Relaxed structures from a DFT study of one impact of a neutral 50 eV Ar atom on bare Si(100), with buckled dimers (p(2×2)); on a line that passes 1.56 Å from Si at the top and 1.55 Å from Si 0.7 Å below the top

They can include metastable forms, forms that only their symmetry keeps from distorting, and reference structures, such as a clean host or a free molecule. Many lattices were held, and may come from another functional. Learned potentials proposed many of the starting structures, and made any amorphous part.

A slab after an impact (32 H and 144 Si atoms), relaxed in r2SCAN with the first 64 atoms held:
176
Lattice="10.8715 10.8715 0 -10.8715 10.8715 0 0 0 25.9" pbc="T T F"
H -1.903 3.509 2
H 3.515 3.532 2.007
H -0.791 4.62 2
H 4.622 4.638 2.007
H -4.622 6.233 2.007
H 0.791 6.251 2
H -3.515 7.339 2.007
H 1.903 7.362 2
H -7.338 8.945 2
H 3.533 8.945 2
H -1.92 8.968 2.007
H 8.951 8.968 2.007
H -6.227 10.056 2
H -0.814 10.074 2.007
H 4.644 10.056 2
H 10.057 10.074 2.007
H -10.057 11.669 2.007
H -4.644 11.687 2
H 0.814 11.669 2.007
H 6.227 11.687 2
H -8.951 12.775 2.007
H -3.533 12.798 2
H 1.92 12.775 2.007
H 7.338 12.798 2
H -1.903 14.381 2
H 3.515 14.404 2.007
H -0.791 15.492 2
H 4.621 15.51 2.007
H -4.622 17.105 2.007
H 0.791 17.123 2
H -3.515 18.211 2.007
H 1.903 18.234 2
Si 0 0 2.928
Si -2.718 2.718 2.928
Si 2.718 2.718 2.928
Si -5.436 5.436 2.928
Si 0 5.436 2.928
Si 5.436 5.436 2.928
Si -8.154 8.154 2.928
Si -2.718 8.154 2.928
Si 2.718 8.154 2.928
Si 8.154 8.154 2.928
Si -5.436 10.872 2.928
Si 0 10.872 2.928
Si 5.436 10.872 2.928
Si -2.718 13.589 2.928
Si 2.718 13.589 2.928
Si 0 16.307 2.928
Si -1.359 1.359 4.287
Si -4.077 4.077 4.287
Si 1.359 4.077 4.287
Si -6.795 6.795 4.287
Si -1.359 6.795 4.287
Si 4.077 6.795 4.287
Si -9.513 9.513 4.287
Si -4.077 9.513 4.287
Si 1.359 9.513 4.287
Si 6.795 9.513 4.287
Si -6.795 12.231 4.287
Si -1.359 12.231 4.287
Si 4.077 12.231 4.287
Si -4.077 14.948 4.287
Si 1.359 14.948 4.287
Si -1.359 17.666 4.287
Si -2.728 5.444 5.626
Si 0.002 8.155 5.622
Si -8.156 10.877 5.621
Si 2.717 10.87 5.622
Si -5.434 13.585 5.622
Si 5.438 13.59 5.622
Si -2.713 16.305 5.625
Si 0.001 19.021 5.622
Si -0.005 2.723 5.657
Si 2.719 5.435 5.657
Si -5.441 8.159 5.659
Si 5.436 8.153 5.657
Si -2.716 10.87 5.659
Si 8.155 10.87 5.657
Si 0.002 13.587 5.66
Si 2.72 16.305 5.659
Si -1.386 4.103 6.992
Si -4.067 6.783 7.004
Si 1.346 6.821 6.989
Si -6.819 9.541 6.993
Si -1.333 9.498 6.995
Si 4.056 9.531 6.991
Si -9.495 12.218 6.989
Si -4.1 12.244 6.994
Si 1.38 12.205 6.995
Si 6.775 12.249 6.992
Si -6.779 14.921 6.988
Si 4.1 14.929 6.996
Si -1.371 14.965 7.003
Si -4.054 17.644 6.991
Si 1.339 17.683 6.996
Si -1.337 20.363 6.99
Si -0.043 5.488 8.333
Si -2.698 8.146 8.349
Si -8.187 8.191 8.34
Si 2.696 8.182 8.35
Si -10.827 10.832 8.337
Si 5.39 10.914 8.34
Si -8.131 13.564 8.348
Si -2.738 13.6 8.347
Si 2.751 13.555 8.34
Si 8.123 13.617 8.345
Si -5.394 16.256 8.333
Si -2.689 18.999 8.344
Si 0.051 10.825 8.357
Si -5.488 10.92 8.355
Si -0.027 16.341 8.363
Si 5.463 16.275 8.362
Si -1.343 1.351 9.58
Si 1.343 4.098 9.577
Si -6.806 6.807 9.604
Si 4.097 6.779 9.58
Si -4.093 9.538 9.606
Si 6.784 9.526 9.581
Si -1.341 12.211 9.606
Si 1.374 14.942 9.606
Si -1.365 6.82 9.792
Si -9.502 9.516 9.803
Si 1.384 9.502 9.827
Si -6.822 12.242 9.824
Si 4.065 12.232 9.806
Si -4.072 14.924 9.79
Si 6.798 14.938 9.81
Si -1.362 17.681 9.81
Si 0.001 2.724 10.903
Si 2.718 5.439 10.899
Si -5.479 8.201 10.913
Si 5.44 8.153 10.904
Si -2.716 10.874 10.947
Si 8.155 10.876 10.9
Si 0.045 13.549 10.912
Si 2.719 16.312 10.946
Si -2.691 5.427 11.177
Si 0.003 8.147 11.212
Si -8.156 10.86 11.234
Si 2.72 10.884 11.234
Si -5.44 13.595 11.21
Si 5.434 13.579 11.207
Si -2.746 16.318 11.174
Si 0.003 19.04 11.204
Si 1.194 1.362 12.443
Si -1.194 4.081 12.443
Si 4.064 4.235 12.438
Si 1.368 6.636 12.442
Si 6.629 6.79 12.444
Si -4.137 6.868 12.377
Si 4.242 9.51 12.442
Si 9.508 9.675 12.434
Si 6.798 12.07 12.436
Si -1.301 14.88 12.376
Si -6.713 9.431 12.475
Si -1.346 9.652 12.467
Si -4.093 12.09 12.467
Si 1.276 12.315 12.472
Si 3.941 14.936 12.461
Si 1.497 17.687 12.462
Si -2.003 12.81 13.149
Si 0.762 15.601 13.144
Si 4.67 17.022 13.149
Si -2.023 2.028 13.163
Si 2.009 3.418 13.169
Si 3.425 7.453 13.168
Si 7.458 8.843 13.163
Si -3.438 8.938 13.152
Si -7.702 7.752 13.822
Si -5.045 10.429 13.834
Si -0.396 11.32 13.827
Si 2.262 14.001 13.818
Si 0.457 4.988 13.888
Si 4.975 5.882 13.884
Si 5.905 10.407 13.875
Si 10.403 11.336 13.875
